Relaxed structures: Si0.125Ge0.875/Si0.625Ge0.3125Sn0.0625 on Si0.375Ge0.625(001)

Each layer is strained to the substrate's lattice, and an alloy is one quasirandom cell.

Bulk Si0.625Ge0.3125Sn0.0625, strained in its (001) plane (10 Ge, 20 Si and 2 Sn atoms), relaxed in r2SCAN+rVV10:
32
Lattice="7.8743 0 0 0 7.8743 0 0 0 11.1071" pbc="T T T"
Si 3.949 0.002 0.679
Si 3.923 3.933 0.656
Si 0.023 4.042 0.757
Ge 7.869 7.766 0.781
Ge 5.888 4.071 2.029
Si 5.858 7.745 2.043
Ge 1.993 3.95 2.132
Ge 2.022 7.866 2.149
Sn 5.9 1.946 3.492
Si 1.979 1.97 3.532
Si 1.994 5.908 3.541
Si 5.876 5.936 3.51
Si 7.865 5.939 4.845
Si 0.111 1.937 4.94
Si 3.943 5.91 4.871
Si 3.829 1.967 4.968
Ge 7.862 3.95 6.242
Si 3.944 3.969 6.219
Si 3.918 7.841 6.243
Si 0.017 7.861 6.267
Si 5.884 0.012 7.576
Si 5.855 3.922 7.59
Ge 2.014 3.993 7.623
Si 1.987 7.821 7.603
Ge 2.084 1.935 8.948
Si 5.782 1.965 8.913
Si 1.979 5.936 8.999
Ge 5.895 5.904 8.971
Si 3.969 1.958 10.418
Sn 7.838 1.983 10.401
Ge 0.041 5.885 10.376
Ge 3.898 5.915 10.401

A superlattice of the two layers (55 Ge, 38 Si and 3 Sn atoms), relaxed in r2SCAN:
96
Lattice="7.8743 0 0 0 7.8743 0 0 0 33.6412" pbc="T T T"
Ge 0.025 3.96 0.68
Ge 3.917 3.958 0.704
Si 0.056 7.859 0.712
Ge 3.885 7.861 0.723
Ge 5.935 0.009 2.074
Ge 5.912 3.933 2.1
Ge 1.966 3.967 2.147
Si 1.944 7.852 2.129
Ge 1.988 1.942 3.519
Ge 5.888 1.965 3.537
Ge 5.917 5.914 3.514
Ge 1.96 5.94 3.555
Ge 0.004 1.966 4.945
Si 3.934 1.963 4.93
Ge 3.949 5.915 4.948
Ge 7.865 5.912 4.975
Ge 3.943 0.034 6.348
Ge 3.94 3.907 6.344
Ge 7.87 0.014 6.389
Ge 0 3.927 6.384
Ge 1.98 0.011 7.792
Ge 5.896 0.014 7.8
Ge 1.977 3.927 7.8
Ge 5.9 3.925 7.808
Ge 1.994 1.964 9.245
Ge 1.97 5.911 9.214
Ge 5.906 5.915 9.222
Ge 5.882 1.96 9.252
Si 3.937 1.96 10.636
Ge 3.934 5.913 10.643
Ge 0.001 1.937 10.661
Ge 0.005 5.936 10.668
Ge 3.939 3.903 12.021
Si 0.021 0.01 12.082
Ge 3.915 0.033 12.055
Ge 7.871 3.926 12.063
Si 1.951 0.022 13.439
Ge 5.925 0.009 13.463
Ge 1.983 3.911 13.462
Ge 5.889 3.925 13.475
Ge 1.976 5.936 14.801
Ge 1.994 1.933 14.899
Ge 5.876 1.966 14.924
Ge 5.896 5.904 14.886
Ge 0.003 1.985 16.319
Si 3.93 1.953 16.334
Ge 0.037 5.882 16.257
Ge 3.896 5.914 16.286
Si 3.905 3.932 17.65
Si 0.031 3.957 17.671
Ge 0.001 7.846 17.698
Si 3.932 7.872 17.677
Ge 5.903 4.047 18.973
Si 5.872 7.76 18.993
Ge 1.969 3.933 19.103
Ge 1.999 7.873 19.123
Si 5.899 5.931 20.441
Sn 5.898 1.943 20.466
Si 1.975 1.967 20.514
Si 1.969 5.903 20.497
Si 3.946 5.907 21.8
Si 7.859 5.936 21.815
Si 0.107 1.935 21.917
Si 3.827 1.965 21.939
Si 3.945 3.975 23.173
Ge 7.859 3.95 23.215
Si 3.918 7.83 23.197
Si 0.015 7.857 23.239
Si 5.879 0.008 24.54
Si 5.849 3.924 24.555
Ge 2.018 3.996 24.587
Si 1.991 7.816 24.567
Ge 2.089 1.934 25.914
Si 5.777 1.965 25.874
Ge 5.893 5.904 25.937
Si 1.982 5.936 25.968
Ge 0.039 5.887 27.341
Si 3.973 1.958 27.387
Sn 7.834 1.985 27.365
Ge 3.901 5.916 27.373
Si 3.928 3.933 28.734
Si 3.955 0.004 28.759
Si 0.021 4.047 28.829
Ge 7.865 7.767 28.856
Ge 5.891 4.076 30.115
Si 5.86 7.743 30.13
Ge 1.992 3.951 30.201
Ge 2.023 7.869 30.219
Sn 5.913 1.947 31.577
Si 1.975 1.973 31.599
Si 1.998 5.91 31.608
Si 5.878 5.939 31.607
Si 0.01 5.944 32.926
Si 0.125 1.939 33.03
Si 3.825 1.971 33.021
Si 3.931 5.913 32.955
